Relaxed surfaces of FeCrPO5 (C2/c)

Miller indices refer to the conventional cell with roughly a = 7.5 Å, b = 7.5 Å, c = 7.3 Å, beta = 121.0°. A slab's termination, or an adsorbate's site, needn't be the most stable one. Unless it was free, the lattice is the bulk crystal's, which may come from another functional.

A (001) slab with O2H added as an adsorbate (8 Cr, 8 Fe, 1 H, 42 O and 8 P atoms, net moment 1 μB), relaxed in r2SCAN+U with the first 20 atoms held:
67
Lattice="5.3644 0 0 -0.0217 10.7288 0 0 0 26.5106" pbc="T T F"
O 4.155 4.053 6.322
O 4.047 9.521 6.28
Cr 5.267 2.628 6.352
O 4.087 6.5 6.412
O 4.112 1.24 6.485
Fe 2.919 8.001 6.556
P 4.038 5.269 7.282
P 4.061 10.643 7.288
O 1.247 2.738 7.444
O 1.343 8.118 7.52
O 2.688 5.229 8.03
O 2.762 10.649 8.133
O 5.315 10.643 8.193
O 5.231 5.221 8.269
Cr 1.373 4.057 8.948
Fe 1.294 6.724 8.936
Cr 1.353 9.407 8.938
Fe 1.426 1.328 8.98
O 2.842 2.825 9.519
O 2.735 8.183 9.672
O 5.317 8.207 9.743
O 0.044 2.792 9.772
O 1.471 5.32 10.443
P 4.043 2.764 10.477
P 4.001 8.142 10.521
O 1.438 10.717 10.489
O 3.985 1.41 11.196
O 4.008 6.771 11.222
O 3.981 3.975 11.415
O 3.966 9.343 11.482
Fe 0.06 0.082 12.019
Cr 2.737 0.07 12.02
Fe 0.063 5.425 12.005
Cr 2.749 5.439 12.005
O 1.484 6.892 12.543
O 1.519 1.535 12.614
O 1.509 4.098 12.827
O 1.45 9.464 12.807
O 4.017 5.518 13.547
P 1.428 8.093 13.504
O 4.027 0.193 13.568
P 1.473 2.746 13.553
O 0.12 2.716 14.28
O 0.091 8.033 14.251
O 2.671 8.043 14.384
O 2.689 2.688 14.493
Cr 4.151 1.445 15.076
Fe 4.086 4.174 15.069
Cr 4.071 6.829 15.086
Fe 4.134 9.514 15.069
O 0.27 0.226 15.742
O 0.149 5.624 15.82
O 2.818 0.28 15.948
O 2.704 5.571 15.913
O 4.049 8.132 16.492
O 4.289 2.747 16.596
P 1.482 0.159 16.707
P 1.394 5.625 16.735
O 1.477 9.601 17.49
O 1.319 4.332 17.589
O 1.337 1.344 17.707
Cr 0.298 2.83 17.67
O 1.418 6.81 17.676
Fe 2.779 8.189 17.834
H 5.038 7.291 18.888
O 4.138 7.102 19.215
O 3.602 8.435 19.495

A (001) slab with O2H added as an adsorbate (8 Cr, 8 Fe, 1 H, 42 O and 8 P atoms, net moment 1 μB), relaxed in r2SCAN+U with the first 20 atoms held:
67
Lattice="5.3644 0 0 -0.0217 10.7288 0 0 0 26.5106" pbc="T T F"
O 4.155 4.053 6.322
O 4.047 9.521 6.28
Cr 5.267 2.628 6.352
O 4.087 6.5 6.412
O 4.112 1.24 6.485
Fe 2.919 8.001 6.556
P 4.038 5.269 7.282
P 4.061 10.643 7.288
O 1.247 2.738 7.444
O 1.343 8.118 7.52
O 2.688 5.229 8.03
O 2.762 10.649 8.133
O 5.315 10.643 8.193
O 5.231 5.221 8.269
Cr 1.373 4.057 8.948
Fe 1.294 6.724 8.936
Cr 1.353 9.407 8.938
Fe 1.426 1.328 8.98
O 2.842 2.825 9.519
O 2.735 8.183 9.672
O 5.317 8.208 9.743
O 0.044 2.791 9.771
O 1.472 5.32 10.442
P 4.043 2.763 10.477
P 4.001 8.142 10.521
O 1.437 10.717 10.49
O 3.984 1.41 11.199
O 4.008 6.772 11.22
O 3.981 3.976 11.413
O 3.965 9.343 11.483
Fe 0.057 0.081 12.023
Cr 2.734 0.069 12.021
Fe 0.066 5.425 12
Cr 2.752 5.439 12.005
O 1.487 6.892 12.543
O 1.516 1.533 12.614
O 1.511 4.097 12.827
O 1.451 9.464 12.807
O 4.027 5.518 13.537
P 1.428 8.093 13.504
O 4.017 0.191 13.576
P 1.466 2.745 13.552
O 0.09 8.036 14.248
O 0.106 2.715 14.267
O 2.67 8.04 14.386
O 2.673 2.684 14.503
Cr 4.138 1.447 15.081
Fe 4.095 4.173 15.059
Cr 4.076 6.821 15.08
Fe 4.13 9.506 15.071
O 0.259 0.247 15.737
O 0.167 5.64 15.819
O 2.717 5.547 15.884
O 2.807 0.268 15.969
O 4.05 8.111 16.493
O 4.291 2.762 16.592
P 1.461 0.196 16.712
P 1.421 5.654 16.725
O 1.4 9.648 17.526
O 1.321 4.38 17.612
O 1.498 6.855 17.633
O 1.333 1.397 17.689
Cr 0.291 2.883 17.673
Fe 2.782 8.29 17.829
H 5.056 9.356 18.619
O 4.173 9.621 18.945
O 3.638 8.375 19.488

A (001) slab (8 Cr, 8 Fe, 40 O and 8 P atoms), relaxed in r2SCAN+U with the first 20 atoms held:
64
Lattice="5.3644 0 0 -0.0217 10.7288 0 0 0 26.5106" pbc="T T F"
O 4.155 4.053 6.322
O 4.047 9.521 6.28
Cr 5.267 2.628 6.352
O 4.087 6.5 6.412
O 4.112 1.24 6.485
Fe 2.919 8.001 6.556
P 4.038 5.269 7.282
P 4.061 10.643 7.288
O 1.247 2.738 7.444
O 1.343 8.118 7.52
O 2.688 5.229 8.03
O 2.762 10.649 8.133
O 5.315 10.643 8.193
O 5.231 5.221 8.269
Cr 1.373 4.057 8.948
Fe 1.294 6.724 8.936
Cr 1.353 9.407 8.938
Fe 1.426 1.328 8.98
O 2.842 2.825 9.519
O 2.735 8.183 9.672
O 5.318 8.21 9.743
O 0.043 2.789 9.77
O 1.472 5.322 10.441
P 4.043 2.763 10.477
P 4.001 8.143 10.521
O 1.435 10.716 10.49
O 3.982 1.412 11.203
O 4.01 6.772 11.219
O 3.983 3.977 11.411
O 3.964 9.345 11.482
Fe 0.053 0.079 12.027
Cr 2.731 0.07 12.023
Fe 0.067 5.43 12.001
Cr 2.753 5.438 12.003
O 1.499 6.892 12.543
O 1.502 1.531 12.615
O 1.502 4.095 12.821
O 1.454 9.464 12.806
P 1.443 2.745 13.549
O 4.026 5.521 13.534
P 1.458 8.094 13.505
O 4.012 0.187 13.583
O 0.08 2.719 14.258
O 0.138 8.028 14.277
O 2.719 8.052 14.362
O 2.646 2.684 14.504
Fe 4.06 4.18 15.047
Cr 4.113 1.451 15.078
Cr 4.109 6.83 15.088
Fe 4.166 9.513 15.09
O 0.252 0.284 15.759
O 0.152 5.595 15.828
O 2.704 5.585 15.898
O 2.795 0.28 15.993
O 4.12 8.12 16.505
O 4.235 2.769 16.583
P 1.446 0.24 16.744
P 1.402 5.596 16.738
O 1.365 4.272 17.545
Fe 2.546 8.237 17.472
O 1.379 9.739 17.616
O 1.33 1.457 17.702
Cr 0.215 2.881 17.674
O 1.414 6.72 17.743
